Relaxed point defects in Rb2PAs2 (Fmmm)

Each is one defect in a periodic cell, named by the atoms that it adds and removes. Nearby atoms may have rearranged, and its site needn't be the most stable one. Unless it was free, the lattice is the bulk crystal's, which may come from another functional.

P in place of one Rb atom (As20P11Rb19, charge -2), relaxed in r2SCAN+rVV10:
50
Lattice="-8.9144 4.9831 7.5368 -8.9144 4.9831 -7.5368 -4.4572 -9.9662 7.5368" pbc="T T T"
Rb -11.21 2.372 -3.797
Rb -6.699 2.44 -3.777
P -8.979 4.677 -2.311
As -11.475 0.035 -1.214
As -10.947 4.949 -1.218
As -6.47 -0.038 -1.143
Rb -13.512 2.681 -0.057
Rb -13.426 7.205 -0.1
Rb -13.35 -2.7 0.036
Rb -8.941 -2.327 0.096
Rb -8.985 2.223 0.098
As -10.849 -4.921 1.217
As -15.402 -0.08 1.159
As -11.451 -0.092 1.191
As -2.487 0 1.216
As -10.943 4.92 1.185
As -15.89 5.261 1.233
As -6.435 -0.03 1.264
P -17.764 4.409 2.25
P -8.873 -5.236 2.266
P -13.434 0.079 2.28
P -4.443 -0.015 2.371
Rb -15.573 2.476 3.716
Rb -11.24 2.484 3.681
Rb -7.058 -2.559 3.781
Rb -15.263 -2.547 3.754
Rb -6.509 2.54 3.787
P -10.191 -1.138 4.5
P -8.889 0.523 5.1
P -4.526 -5.125 5.177
P -17.813 0.15 5.207
P -13.412 4.953 5.252
As -10.97 0.184 6.219
As -11.45 -5.041 6.286
As -6.506 -5.019 6.29
As -15.823 -0.116 6.291
As -6.973 -0.149 6.286
As -19.779 -0.044 6.349
As -11.425 4.965 6.354
Rb -9.008 -2.716 7.308
Rb -13.291 -2.341 7.398
Rb -8.947 -7.318 7.537
Rb -13.388 2.28 7.608
Rb -8.884 2.764 7.579
As -11.437 -5.122 8.688
As -15.815 -0.039 8.697
As -10.786 0.105 8.725
P -13.401 -4.879 9.814
Rb -11.141 -2.511 11.244
Rb -15.605 -2.546 11.273

P in place of one Rb atom (As20P11Rb19, charge -4), loosely relaxed in r2SCAN+rVV10:
50
Lattice="-8.9144 4.9831 7.5368 -8.9144 4.9831 -7.5368 -4.4572 -9.9662 7.5368" pbc="T T T"
Rb -6.65 2.528 -3.743
Rb -11.384 2.372 -3.634
P -8.912 4.565 -2.216
As -10.86 5.029 -1.179
As -11.429 0.083 -1.092
As -6.417 0.085 -1.145
Rb -13.428 2.767 -0.21
Rb -13.339 7.207 -0.2
Rb -13.39 -2.715 -0.064
Rb -8.87 -2.253 -0.144
Rb -8.993 2.188 0.213
As -15.349 -0.15 1.128
As -10.9 4.856 1.24
As -15.881 5.115 1.245
As -2.505 -0.052 1.302
As -6.416 0.015 1.27
As -10.882 -4.641 1.402
As -11.402 -0.299 1.412
P -8.882 -5.523 2.215
P -13.426 0.557 2.198
P -11.012 -2.458 2.445
P -4.469 -0.001 2.428
P -17.844 4.812 2.372
Rb -7.761 -2.537 3.651
Rb -14.284 -2.413 3.689
Rb -15.627 2.445 3.767
Rb -11.191 2.47 3.795
Rb -6.423 2.578 3.91
P -4.425 -5.352 5.208
P -17.867 0.336 5.186
P -8.922 0.394 5.302
P -13.358 4.975 5.26
As -6.436 -4.666 6.2
As -15.849 -0.335 6.169
As -11.417 -4.976 6.399
As -19.782 -0.07 6.429
As -10.894 -0.021 6.352
As -6.982 -0.047 6.362
As -11.398 4.953 6.422
Rb -8.931 -2.681 7.529
Rb -8.827 -7.252 7.6
Rb -13.379 -2.309 7.567
Rb -13.467 2.264 7.556
Rb -8.852 2.792 7.72
As -15.889 0.134 8.634
As -11.435 -5.135 8.81
As -10.882 0.147 8.765
P -13.406 -4.82 9.925
Rb -15.598 -2.438 11.317
Rb -11.151 -2.495 11.378

P in place of one Rb atom (As20P11Rb19, charge +1, atomic moments summing to 0.5 μB), loosely relaxed in r2SCAN+rVV10:
50
Lattice="-8.9144 4.9831 7.5368 -8.9144 4.9831 -7.5368 -4.4572 -9.9662 7.5368" pbc="T T T"
Rb -11.166 2.469 -3.794
Rb -6.669 2.495 -3.763
P -8.945 4.912 -2.327
As -11.554 -0.489 -1.258
As -6.412 0.072 -1.208
As -10.931 4.942 -1.212
P -12.048 -2.607 -0.014
Rb -8.702 -2.209 -0.007
Rb -8.97 2.215 -0.009
Rb -13.398 2.7 -0.014
Rb -13.417 7.284 -0.011
As -10.986 -4.72 1.229
As -11.551 -0.48 1.226
As -2.467 -0.015 1.193
As -15.381 0.068 1.181
As -6.419 0.051 1.202
As -10.933 4.925 1.192
As -15.878 5.03 1.194
P -8.992 -4.855 2.279
P -4.44 -0.003 2.326
P -8.949 4.926 2.31
P -17.856 5.011 2.321
P -13.433 0.014 2.352
Rb -15.489 -2.556 3.64
Rb -6.714 -2.413 3.751
Rb -11.164 2.472 3.787
Rb -6.671 2.5 3.752
Rb -15.617 2.568 3.78
Rb -11.221 -2.526 3.919
P -4.531 -4.971 5.17
P -8.945 0.028 5.203
P -13.348 4.951 5.207
P -17.906 0.13 5.257
As -11.427 -5.042 6.338
As -6.482 -4.919 6.335
As -15.902 -0.028 6.329
As -10.918 0.028 6.339
As -6.968 0.053 6.331
As -19.908 0.276 6.293
As -11.38 4.989 6.348
Rb -8.867 -7.298 7.534
Rb -8.948 -2.648 7.531
Rb -13.407 -2.355 7.531
Rb -13.389 2.335 7.537
Rb -8.931 2.763 7.532
As -11.43 -5.06 8.719
As -15.915 -0.035 8.729
As -10.918 0.026 8.728
Rb -11.216 -2.532 11.131
Rb -15.494 -2.564 11.419

P in place of one Rb atom (As20P11Rb19, charge -1, atomic moments summing to 0.5 μB), relaxed in r2SCAN+rVV10:
50
Lattice="-8.9144 4.9831 7.5368 -8.9144 4.9831 -7.5368 -4.4572 -9.9662 7.5368" pbc="T T T"
Rb -11.238 2.383 -3.788
Rb -6.654 2.457 -3.75
P -8.964 4.69 -2.346
As -11.458 0.007 -1.221
As -10.925 4.949 -1.236
As -6.47 -0.041 -1.144
Rb -13.448 2.642 -0.102
Rb -13.368 7.231 -0.123
Rb -13.362 -2.7 0.05
Rb -8.958 -2.346 0.104
Rb -8.975 2.234 0.07
As -10.841 -4.971 1.217
As -11.451 -0.087 1.186
As -15.399 -0.049 1.158
As -2.507 -0.015 1.221
As -10.933 4.915 1.168
As -15.851 5.093 1.186
As -6.453 -0.021 1.261
P -8.863 -5.256 2.275
P -13.43 0.114 2.276
P -17.778 4.729 2.287
P -4.466 -0.03 2.375
Rb -15.237 -2.541 3.737
Rb -11.239 2.522 3.653
Rb -6.51 2.571 3.747
Rb -7.039 -2.585 3.763
Rb -15.596 2.458 3.758
P -10.197 -1.153 4.563
P -8.909 0.527 5.128
P -4.509 -5.14 5.166
P -17.831 0.137 5.202
P -13.415 4.941 5.248
As -10.973 0.231 6.225
As -11.452 -5.01 6.28
As -6.486 -5.008 6.287
As -19.792 -0.077 6.35
As -15.831 -0.105 6.274
As -6.975 -0.1 6.279
As -11.429 4.92 6.358
Rb -8.992 -2.721 7.373
Rb -13.332 -2.366 7.393
Rb -8.934 -7.319 7.537
Rb -13.433 2.293 7.611
Rb -8.892 2.76 7.676
As -11.437 -5.107 8.68
As -15.826 -0.04 8.68
As -10.85 -0.02 8.681
P -13.4 -4.872 9.811
Rb -15.597 -2.562 11.286
Rb -11.162 -2.537 11.275
